Relaxed structures from a DFT study of these cases:
- Al on In's site with added H near the interface of amorphous HfO2 on amorphous In3GaZn2O8
- Al on In's site near the interface of amorphous HfO2 on amorphous In3GaZn2O8

They can include metastable forms and reference structures, such as a clean host or a free molecule. Learned potentials proposed many of the starting structures, and made any amorphous part.

A periodic cell (AlGa10HHf40In29O160Zn20, charge +1), relaxed in r2SCAN:
261
Lattice="11 0 0 0 11 0 0 0 26.6804" pbc="T T T"
O 4.356 5.764 0.342
In 1.722 9.259 0.268
O 5.058 0.032 0.534
O 3.478 8.284 0.744
Ga 0.838 4.088 0.758
O 10.507 5.404 0.936
In 9.651 1.834 0.969
Zn 5.052 1.893 1.092
O 0.403 7.803 1.149
O 7.022 5.316 1.441
Zn 6.906 7.404 1.433
O 7.401 9.671 1.491
O 8.853 7.36 1.631
In 9.604 9.41 1.802
In 1.895 0.976 1.949
O 0.576 2.619 1.93
O 0.69 10.242 1.909
O 1.95 5.075 1.979
In 4.871 9.529 1.979
In 3.658 6.536 2.118
Zn 7.2 0.446 2.253
O 3.571 2.176 2.445
Zn 5.904 4.14 2.427
In 8.888 5.273 2.37
Ga 0.733 6.463 2.418
O 9.21 0.425 2.497
O 6.431 2.301 2.505
O 5.39 7.63 2.784
O 9.155 3.224 2.872
O 3.121 10.435 2.941
Zn 3.027 3.832 3.284
O 2.11 7.354 3.324
O 4.609 5.046 3.475
O 5.779 10.74 3.578
O 10.515 5.936 3.69
In 1.523 9.271 3.69
Zn 4.22 0.87 3.862
O 10.252 9.126 3.916
Zn 7.699 2.445 3.987
In 10.976 3.447 4.07
O 0.628 1.333 4.306
O 7.914 5.652 4.296
In 9.914 0.159 4.527
In 5.766 6.593 4.679
In 9.217 7.412 4.661
O 1.868 3.991 4.778
O 7.256 8.131 4.947
O 7.995 0.734 4.999
In 6.629 9.999 5.37
O 3.46 1.328 5.525
O 7.078 3.14 5.715
O 3.802 6.926 5.707
O 9.917 3.796 5.826
O 1.839 9.377 5.756
Ga 8.127 4.672 5.905
In 1.499 1.152 6.216
In 2.488 5.34 6.218
O 6.311 5.525 6.387
O 4.734 9.742 6.436
Ga 3.331 8.502 6.52
O 10.654 0.083 6.571
O 9.912 7.898 6.56
Zn 5.438 3.635 6.865
Ga 4.203 0.447 6.98
In 7.626 1.51 7.019
Zn 0.32 9.16 6.977
O 7.532 10.407 7.249
O 5.54 1.61 7.401
O 3.698 4.227 7.494
O 0.833 5.348 7.499
O 8.869 5.224 7.556
H 1.735 3.361 7.674
Al 10.426 4.045 7.657
O 1.007 2.71 7.769
Ga 9.15 7.007 7.938
O 2.621 0.389 7.953
O 9.246 2.407 8.003
Zn 6.295 6.08 8.185
O 2.712 8.082 8.216
In 10.05 0.407 8.569
O 7.534 7.524 8.722
O 6.298 4.08 8.778
Zn 1.408 6.627 8.939
O 0.406 9.734 8.868
In 6.962 9.6 9.061
O 10.416 7.027 9.282
Zn 5.478 1.339 9.433
Zn 2.108 1.848 9.408
O 7.378 1.304 9.58
O 10.13 4.242 9.637
In 4.282 4.436 9.56
In 2.538 9.73 9.554
O 4.993 10.411 9.552
In 8.067 3.435 9.665
O 5.247 6.415 9.831
O 8.96 9.988 9.788
O 3.99 2.408 9.878
O 2.616 5.636 10.21
Ga 10.479 8.761 10.287
O 10.437 1.166 10.443
Ga 9.825 5.876 10.73
O 1.324 8.027 10.711
O 2.297 0.398 10.769
In 7.008 7.028 11.011
O 1.666 2.936 11.134
O 8.035 5.228 11.091
In 3.74 7.158 11.139
O 6.613 9.049 11.141
In 8.483 0.607 11.245
O 9.157 7.623 11.333
In 10.621 3.009 11.5
O 3.554 9.138 11.541
Ga 5.144 10.114 11.542
O 8.521 2.714 11.694
Zn 0.731 0.362 11.851
In 3.583 1.902 11.931
O 4.054 4.071 12.059
In 2.021 4.764 12.094
O 10.86 5.187 12.129
O 10.776 9.675 12.079
O 5.471 0.883 12.171
O 5.407 6.743 12.537
In 1.327 8.332 12.794
Zn 8.062 4.186 12.878
O 8.044 10.698 13.014
O 10.806 1.514 13.12
O 2.599 6.582 13.145
In 9.109 8.789 13.095
Ga 4.983 5.083 13.255
O 2.621 0.997 13.559
O 5.193 9.857 13.649
O 6.403 4.074 13.768
O 10.696 7.47 13.847
O 1.234 3.917 13.93
Zn 5.855 8.046 13.98
O 7.709 7.693 14.062
Hf 6.36 0.413 14.22
Zn 3.375 10.363 14.34
O 9.19 4.577 14.394
Hf 10.964 5.564 14.368
Zn 9.781 0.722 14.676
Hf 1.184 2.022 14.678
O 2.243 8.757 14.656
O 4.316 5.289 14.986
O 5.193 1.921 15.07
Hf 3.136 6.987 15.349
O 8.081 0.417 15.387
O 0.487 10.938 15.358
O 10.434 2.427 15.648
Zn 8.283 6.712 15.564
O 4.893 7.976 15.667
Hf 5.821 3.889 15.757
O 1.481 5.903 15.812
O 2.455 2.379 16.217
O 9.995 5.943 16.239
O 5.851 10.759 16.169
O 3.109 10.717 16.285
O 7.482 2.79 16.359
Hf 9.247 3.859 16.43
O 6.95 5.442 16.371
Hf 1.357 9.737 16.675
Hf 4.34 1.205 16.844
O 7.643 7.941 17.042
Hf 5.814 8.934 17.203
Hf 7.793 0.913 17.318
O 4.67 3.396 17.33
O 2.493 7.825 17.264
O 10.798 8.286 17.368
O 0.134 4.112 17.585
Hf 0.647 6.414 17.647
O 9.487 10.685 17.657
Hf 2.015 3.317 17.907
O 9.24 2.084 18.239
O 8.623 4.65 18.213
O 5.947 1.273 18.312
Hf 7.074 6.021 18.344
Hf 9.044 8.808 18.335
O 5.305 7.388 18.423
O 4.494 9.906 18.521
O 7.228 10.027 18.517
O 1.289 10.674 18.468
O 3.362 1.883 18.669
O 2.186 5.185 18.709
O 0.893 2.14 19.122
Hf 10.484 0.568 19.232
O 5.976 4.817 19.34
Hf 5.24 2.999 19.441
Hf 10.05 3.685 19.433
Hf 3.611 8.155 19.381
O 10.683 5.882 19.498
O 8.34 7.191 19.489
O 1.499 7.729 19.742
O 10.015 9.485 19.997
Hf 5.905 10.707 20.036
Hf 2.502 0.68 20.092
O 6.829 2.44 20.504
Hf 1.531 5.786 20.639
O 4.519 1.043 20.726
O 9.824 1.95 20.705
O 8.72 4.511 20.739
O 3.63 6.577 20.656
O 2.721 9.717 20.741
O 5.083 9.042 20.909
O 0.636 0.191 21.006
O 0.491 3.998 21.035
O 4.292 3.693 21.144
Hf 9.297 6.359 21.141
Hf 0.707 9.079 21.196
O 7.336 10.664 21.387
O 2.3 1.929 21.719
O 0.106 6.988 21.882
Hf 7.49 3.483 21.994
Hf 0.315 2.152 22.081
O 8.034 7.625 22.096
Hf 4.402 5.496 22.22
O 6.418 5.208 22.39
O 2.261 5.642 22.54
Hf 3.91 9.142 22.596
Hf 4.153 2.155 22.654
Hf 8.211 9.537 22.672
O 1.966 8.569 22.831
O 10.227 9.41 22.804
O 4.208 0.039 23.122
O 8.869 5.386 23.094
O 6.195 2.362 23.262
O 8.905 2.619 23.279
O 4.802 7.376 23.28
O 4.04 4.059 23.634
O 0.606 0.68 23.729
O 0.442 3.26 23.817
Hf 7.267 6.597 23.807
Hf 1.356 6.87 23.83
O 7.276 8.659 24.274
O 8.619 10.926 24.268
Hf 9.732 4.214 24.544
O 3.215 1.84 24.563
Hf 7.534 1.717 24.688
Hf 10.514 10.257 24.696
O 6.139 0.203 24.944
O 10.938 5.916 24.923
O 3.744 9.209 24.869
O 5.763 5.804 25.006
O 2.809 6.311 25.063
Hf 4.132 0.129 25.267
Hf 1.178 1.909 25.267
O 0.584 8.508 25.253
O 8.05 3.524 25.492
O 8.406 6.287 25.512
Hf 3.865 4.333 25.606
Hf 4.495 7.394 25.597
Hf 7.289 9.899 26.083
O 10.852 0.579 26.207
O 10.604 3.139 26.21
O 9.293 9.159 26.241
O 2.179 3.513 26.298
Zn 6.777 4.709 26.31
O 5.298 3.176 26.38
Hf 10.037 7.118 26.369
O 2.389 0.319 26.517
O 6.047 8.302 26.57
O 7.942 0.978 26.66

A periodic cell (AlGa10HHf40In29O160Zn20, net moment 1 μB), relaxed in r2SCAN:
261
Lattice="11 0 0 0 11 0 0 0 26.6804" pbc="T T T"
O 4.345 5.737 0.334
In 1.722 9.245 0.272
O 5.064 0.001 0.507
Ga 0.827 4.072 0.744
O 3.479 8.258 0.729
O 10.494 5.381 0.915
In 9.63 1.826 0.964
Zn 5.052 1.867 1.081
O 0.418 7.762 1.129
O 7.001 5.299 1.443
Zn 6.907 7.396 1.428
O 7.401 9.655 1.48
O 8.856 7.337 1.603
In 9.598 9.391 1.805
O 0.552 2.606 1.904
O 0.68 10.207 1.899
In 1.855 0.956 1.982
O 1.947 5.039 1.976
In 4.854 9.509 1.969
In 3.667 6.506 2.121
Zn 7.203 0.418 2.28
O 3.555 2.154 2.408
In 8.878 5.256 2.355
Ga 0.74 6.436 2.411
O 9.211 0.408 2.485
O 6.419 2.277 2.497
Zn 5.9 4.116 2.453
O 9.13 3.205 2.85
O 5.396 7.608 2.768
O 3.107 10.409 2.932
Zn 3.009 3.791 3.275
O 2.117 7.322 3.315
O 4.593 5.018 3.497
O 5.758 10.723 3.548
O 10.531 5.872 3.682
In 1.522 9.241 3.709
Zn 4.204 0.859 3.84
O 10.253 9.097 3.905
Zn 7.69 2.425 3.988
In 10.948 3.447 4.05
O 0.635 1.345 4.275
O 7.941 5.611 4.3
In 9.928 0.146 4.524
In 5.814 6.569 4.671
In 9.247 7.382 4.675
O 1.863 3.935 4.806
O 7.286 8.109 4.908
O 7.982 0.698 4.973
In 6.605 9.958 5.332
O 3.429 1.401 5.47
O 7.083 3.116 5.721
O 3.874 6.929 5.7
O 1.823 9.241 5.761
O 9.925 3.688 5.855
Ga 8.15 4.637 5.922
In 2.649 5.285 6.137
In 1.458 1.39 6.238
O 6.367 5.524 6.404
O 4.697 9.767 6.365
O 10.661 0.088 6.541
Ga 3.345 8.487 6.524
O 9.98 7.827 6.569
Ga 4.165 0.475 6.887
Zn 5.488 3.63 6.902
In 7.592 1.432 6.997
Zn 0.299 9.207 6.968
O 7.455 10.354 7.219
O 5.515 1.604 7.393
O 3.779 4.293 7.527
O 8.939 5.187 7.549
O 0.998 5.169 7.65
Al 10.323 3.808 7.724
O 2.63 0.428 7.901
O 0.719 2.487 7.924
Ga 9.171 6.973 7.947
O 9.076 2.398 8.067
H 1.524 4.514 8.144
Zn 6.292 6.11 8.189
O 2.806 8.1 8.262
In 10.263 0.564 8.563
O 7.57 7.517 8.742
O 6.3 4.108 8.815
O 0.473 9.761 8.867
Zn 1.468 6.807 9.038
In 7.002 9.633 9.078
Zn 2.061 1.971 9.337
O 10.464 7.011 9.274
Zn 5.392 1.308 9.399
In 2.621 9.834 9.506
O 7.277 1.241 9.649
In 4.315 4.466 9.607
O 4.94 10.38 9.583
In 7.994 3.389 9.748
O 10.083 4.203 9.68
O 9.021 10.029 9.732
O 5.261 6.461 9.843
O 3.956 2.442 9.862
O 2.63 5.667 10.221
Ga 10.494 8.807 10.264
O 10.408 1.189 10.505
O 2.275 0.474 10.728
Ga 9.827 5.876 10.726
O 1.333 8.05 10.725
In 7.023 7.052 11.014
O 8.035 5.243 11.132
In 3.75 7.217 11.134
O 6.631 9.085 11.148
In 8.482 0.572 11.231
O 1.649 2.981 11.165
O 9.178 7.645 11.308
In 10.599 3.027 11.544
O 3.53 9.182 11.612
Ga 5.144 10.133 11.562
O 8.489 2.695 11.747
Zn 0.741 0.384 11.85
In 3.549 1.914 11.904
O 4.063 4.093 12.053
In 2.024 4.798 12.105
O 10.858 5.213 12.144
O 10.788 9.697 12.083
O 5.437 0.898 12.21
O 5.404 6.768 12.542
In 1.343 8.367 12.799
Zn 8.06 4.207 12.897
O 8.054 10.697 13.028
O 10.818 1.528 13.143
In 9.122 8.792 13.087
O 2.597 6.604 13.17
Ga 4.983 5.106 13.254
O 2.614 1.004 13.559
O 5.215 9.861 13.674
O 6.399 4.099 13.782
O 10.709 7.496 13.858
O 1.238 3.942 13.951
O 7.724 7.679 14.046
Zn 5.873 8.052 13.99
Hf 6.364 0.43 14.215
Zn 3.384 10.377 14.329
O 9.199 4.592 14.406
Hf 10.971 5.589 14.376
Zn 9.785 0.73 14.672
Hf 1.189 2.042 14.681
O 2.245 8.775 14.679
O 4.312 5.298 14.988
O 5.198 1.936 15.085
O 8.085 0.447 15.388
Hf 3.142 6.996 15.351
O 0.488 10.948 15.369
Zn 8.286 6.716 15.564
O 10.441 2.434 15.66
O 4.901 7.981 15.673
Hf 5.819 3.902 15.763
O 1.486 5.923 15.827
O 2.462 2.387 16.223
O 10.001 5.957 16.25
O 5.865 10.774 16.178
O 3.12 10.729 16.282
O 7.484 2.811 16.369
Hf 9.257 3.867 16.431
O 6.942 5.461 16.376
Hf 1.367 9.747 16.665
Hf 4.344 1.214 16.847
O 7.648 7.956 17.035
Hf 5.817 8.947 17.204
Hf 7.792 0.924 17.317
O 4.663 3.413 17.34
O 2.512 7.833 17.284
O 10.807 8.298 17.367
O 0.142 4.121 17.59
Hf 0.654 6.427 17.659
O 9.485 10.694 17.655
Hf 2.023 3.324 17.911
O 9.243 2.091 18.239
O 8.626 4.658 18.211
O 5.949 1.283 18.314
Hf 7.076 6.029 18.345
Hf 9.048 8.816 18.33
O 5.312 7.398 18.427
O 4.495 9.913 18.522
O 7.231 10.034 18.521
O 1.295 10.68 18.466
O 3.365 1.887 18.673
O 2.192 5.192 18.714
O 0.896 2.143 19.118
Hf 10.488 0.572 19.227
O 5.979 4.826 19.344
Hf 5.242 3.007 19.442
Hf 10.052 3.688 19.432
Hf 3.603 8.156 19.366
O 10.681 5.881 19.499
O 8.346 7.198 19.485
O 1.488 7.725 19.734
O 10.016 9.492 19.992
Hf 5.909 10.71 20.04
Hf 2.505 0.677 20.088
O 6.831 2.446 20.502
Hf 1.529 5.786 20.641
O 4.521 1.045 20.726
O 9.827 1.949 20.701
O 8.717 4.509 20.731
O 3.626 6.589 20.656
O 2.722 9.71 20.73
O 5.092 9.049 20.91
O 0.639 0.187 21.001
O 0.491 3.998 21.032
O 4.282 3.695 21.134
Hf 9.295 6.356 21.14
Hf 0.705 9.078 21.193
O 7.342 10.671 21.387
O 2.299 1.928 21.712
O 0.103 6.985 21.879
Hf 7.493 3.486 21.997
Hf 0.316 2.147 22.083
O 8.03 7.619 22.09
Hf 4.399 5.496 22.215
O 6.413 5.203 22.384
O 2.26 5.64 22.535
Hf 3.912 9.132 22.591
Hf 4.15 2.152 22.651
Hf 8.211 9.531 22.666
O 1.967 8.563 22.821
O 10.226 9.402 22.795
O 4.192 0.032 23.111
O 8.86 5.374 23.082
O 6.19 2.358 23.248
O 8.903 2.611 23.273
O 4.809 7.365 23.272
O 4.037 4.056 23.623
O 0.6 0.673 23.722
O 0.439 3.255 23.809
Hf 7.26 6.59 23.807
Hf 1.353 6.868 23.831
O 7.276 8.652 24.263
O 8.619 10.92 24.255
Hf 9.726 4.206 24.542
O 3.213 1.837 24.555
Hf 7.526 1.705 24.679
Hf 10.509 10.247 24.696
O 6.133 0.19 24.919
O 10.934 5.907 24.909
O 3.752 9.194 24.855
O 5.76 5.789 25.002
O 2.806 6.302 25.052
O 0.583 8.499 25.244
Hf 4.124 0.117 25.259
Hf 1.172 1.892 25.268
O 8.035 3.518 25.478
O 8.405 6.27 25.497
Hf 3.86 4.311 25.597
Hf 4.49 7.378 25.598
Hf 7.279 9.893 26.079
O 10.843 0.565 26.2
O 10.59 3.118 26.189
O 9.286 9.146 26.226
O 2.164 3.51 26.277
Zn 6.759 4.686 26.315
O 5.292 3.142 26.353
Hf 10.033 7.109 26.362
O 2.381 0.305 26.502
O 6.053 8.279 26.55
O 7.932 0.966 26.638

A periodic cell (AlGa10HHf40In29O160Zn20, charge +1), relaxed in r2SCAN:
261
Lattice="11 0 0 0 11 0 0 0 26.6804" pbc="T T T"
O 4.345 5.744 0.346
In 1.738 9.25 0.27
O 5.098 0.01 0.514
Ga 0.862 4.087 0.726
O 3.482 8.258 0.757
In 9.618 1.841 0.913
O 10.564 5.431 0.907
Zn 5.18 1.873 1.105
O 0.41 7.808 1.161
Zn 6.914 7.391 1.427
O 6.962 5.301 1.46
O 7.431 9.697 1.52
O 8.861 7.36 1.624
In 9.632 9.423 1.81
In 1.928 0.95 1.944
O 0.642 2.61 1.893
O 0.718 10.225 1.916
O 1.966 5.037 1.999
In 4.887 9.509 1.963
In 3.687 6.501 2.142
In 8.885 5.282 2.277
Zn 7.246 0.406 2.44
O 3.619 2.151 2.405
Ga 0.749 6.444 2.402
O 9.261 0.441 2.507
O 9.159 3.233 2.546
O 6.471 2.268 2.6
Zn 5.954 4.103 2.571
O 5.413 7.607 2.786
O 3.142 10.412 2.942
Zn 3.015 3.763 3.262
O 2.124 7.304 3.344
O 4.587 5.014 3.556
O 5.753 10.685 3.595
O 10.531 5.863 3.67
In 1.56 9.246 3.707
Zn 4.235 0.872 3.854
In 10.972 3.405 3.87
O 10.286 9.115 3.931
Zn 7.939 2.483 3.992
O 7.917 5.613 4.215
O 0.679 1.323 4.268
In 9.962 0.172 4.547
In 9.261 7.376 4.624
In 5.873 6.587 4.668
O 1.836 3.893 4.807
O 7.981 0.648 4.942
O 7.337 8.128 4.923
O 9.485 3.264 5.298
In 6.61 9.948 5.373
O 3.437 1.447 5.469
O 6.91 3.103 5.668
O 4.004 6.971 5.717
Ga 8.117 4.564 5.805
O 1.859 9.18 5.766
In 2.747 5.309 6.019
In 1.449 1.558 6.221
O 6.52 5.575 6.405
O 4.709 9.812 6.402
O 10.04 7.73 6.541
O 10.696 0.116 6.566
Ga 3.393 8.486 6.558
H 0.499 6.5 6.743
Ga 4.118 0.509 6.896
In 7.544 1.459 6.895
Zn 5.463 3.599 6.877
Zn 0.322 9.206 6.926
O 1.194 6.004 7.212
O 9.225 5.049 7.295
O 7.516 10.373 7.256
O 5.505 1.573 7.437
O 3.828 4.35 7.465
O 0.752 2.766 7.831
O 2.555 0.529 7.885
Ga 9.19 6.846 7.902
Al 10.209 3.654 7.997
O 9.032 2.29 8.057
Zn 6.258 6.088 8.182
O 2.938 8.188 8.329
In 10.087 0.369 8.564
O 7.61 7.436 8.696
O 6.303 4.085 8.804
O 0.428 9.671 8.848
Zn 1.525 6.846 8.997
In 6.958 9.582 9.068
Zn 1.989 2.051 9.313
O 10.425 6.887 9.278
Zn 5.372 1.294 9.425
In 2.612 9.895 9.483
In 4.277 4.461 9.56
O 4.917 10.384 9.58
O 7.254 1.207 9.744
O 9.952 4.134 9.73
O 3.925 2.447 9.839
O 5.258 6.437 9.828
O 8.971 9.944 9.769
In 7.87 3.295 9.874
O 2.624 5.666 10.188
Ga 10.475 8.708 10.266
O 10.365 1.172 10.447
O 2.225 0.502 10.698
O 1.271 7.979 10.72
Ga 9.767 5.843 10.761
In 6.989 7.007 11.044
O 1.587 2.99 11.118
In 3.736 7.217 11.101
O 6.561 9.029 11.104
O 7.981 5.191 11.171
In 8.489 0.512 11.286
O 9.135 7.6 11.315
In 10.566 2.976 11.618
O 3.473 9.179 11.578
Ga 5.107 10.113 11.57
Zn 0.704 0.34 11.816
O 8.466 2.637 11.835
In 3.513 1.913 11.886
O 4.016 4.075 12.044
In 1.987 4.8 12.067
O 10.814 5.166 12.14
O 10.753 9.657 12.062
O 5.392 0.882 12.205
O 5.357 6.75 12.532
In 1.331 8.344 12.787
Zn 8.025 4.183 12.952
O 8.001 10.606 13.037
O 10.794 1.455 13.139
O 2.572 6.579 13.145
In 9.111 8.741 13.108
Ga 4.925 5.089 13.256
O 2.593 0.986 13.534
O 5.186 9.831 13.648
O 6.346 4.088 13.785
O 10.699 7.461 13.845
O 1.207 3.899 13.913
O 7.695 7.604 14.017
Zn 5.852 8.026 13.994
Hf 6.332 0.41 14.221
Zn 3.361 10.362 14.323
O 9.187 4.563 14.422
Hf 10.961 5.557 14.382
Zn 9.784 0.699 14.721
Hf 1.184 2.009 14.684
O 2.232 8.757 14.656
O 4.28 5.288 14.993
O 5.183 1.922 15.094
O 8.058 0.462 15.378
Hf 3.12 6.991 15.353
O 0.485 10.926 15.369
Zn 8.264 6.693 15.573
O 10.437 2.418 15.654
O 4.886 7.967 15.675
Hf 5.793 3.897 15.775
O 1.473 5.892 15.816
O 2.449 2.369 16.216
O 9.989 5.942 16.245
O 5.841 10.747 16.159
O 3.106 10.71 16.271
O 7.465 2.814 16.377
Hf 9.251 3.847 16.447
O 6.91 5.459 16.387
Hf 1.359 9.727 16.683
Hf 4.326 1.194 16.849
O 7.643 7.954 17.028
Hf 5.808 8.933 17.204
Hf 7.783 0.928 17.318
O 4.628 3.414 17.345
O 2.482 7.823 17.259
O 10.793 8.288 17.368
O 0.14 4.115 17.589
Hf 0.641 6.414 17.653
O 9.476 10.696 17.651
Hf 2.028 3.322 17.906
O 9.241 2.099 18.224
O 8.622 4.662 18.215
O 5.939 1.278 18.303
Hf 9.038 8.815 18.333
Hf 7.067 6.025 18.356
O 5.306 7.394 18.434
O 4.487 9.913 18.517
O 7.221 10.033 18.516
O 1.289 10.674 18.468
O 3.357 1.874 18.669
O 2.186 5.191 18.711
O 0.895 2.144 19.117
Hf 10.485 0.576 19.223
Hf 5.233 2.998 19.443
Hf 10.053 3.696 19.436
O 5.976 4.816 19.351
Hf 3.612 8.162 19.394
O 10.681 5.887 19.499
O 8.337 7.203 19.49
O 1.502 7.734 19.741
O 10.018 9.493 19.988
Hf 5.904 10.708 20.039
Hf 2.5 0.679 20.095
O 6.833 2.437 20.488
Hf 1.532 5.79 20.64
O 4.52 1.047 20.724
O 9.821 1.955 20.692
O 8.721 4.521 20.74
O 3.631 6.582 20.661
O 2.718 9.719 20.745
O 5.078 9.042 20.906
O 0.63 0.195 21.001
O 0.491 4.001 21.031
O 4.292 3.694 21.142
Hf 9.294 6.371 21.148
Hf 0.703 9.082 21.197
O 7.327 10.661 21.394
O 2.298 1.932 21.715
O 0.109 6.994 21.876
Hf 7.486 3.486 21.981
Hf 0.312 2.151 22.075
O 8.024 7.629 22.102
Hf 4.409 5.499 22.222
O 6.422 5.209 22.396
O 2.265 5.64 22.537
Hf 3.912 9.136 22.605
Hf 4.153 2.155 22.652
Hf 8.205 9.539 22.684
O 1.968 8.573 22.833
O 10.225 9.405 22.802
O 4.202 0.034 23.117
O 8.875 5.402 23.096
O 6.193 2.362 23.241
O 8.905 2.631 23.262
O 4.814 7.371 23.284
O 4.048 4.061 23.631
O 0.609 0.681 23.721
O 0.448 3.26 23.803
Hf 7.273 6.601 23.822
Hf 1.369 6.87 23.83
O 7.286 8.66 24.294
O 8.633 10.94 24.25
Hf 9.741 4.218 24.533
O 3.224 1.838 24.557
Hf 7.532 1.717 24.669
Hf 10.516 10.263 24.694
O 6.146 0.195 24.914
O 10.941 5.925 24.904
O 3.757 9.203 24.875
O 5.775 5.801 25.026
O 2.819 6.317 25.06
Hf 4.144 0.127 25.264
Hf 1.188 1.911 25.255
O 0.585 8.508 25.257
O 8.063 3.524 25.487
O 8.419 6.291 25.526
Hf 3.899 4.313 25.606
Hf 4.5 7.385 25.613
Hf 7.284 9.927 26.114
O 10.859 0.588 26.2
O 10.627 3.149 26.188
O 9.297 9.176 26.247
O 5.328 3.13 26.347
O 2.199 3.517 26.273
Zn 6.775 4.676 26.333
Hf 10.057 7.139 26.351
O 2.401 0.304 26.509
O 7.935 0.973 26.618
O 6.043 8.314 26.6
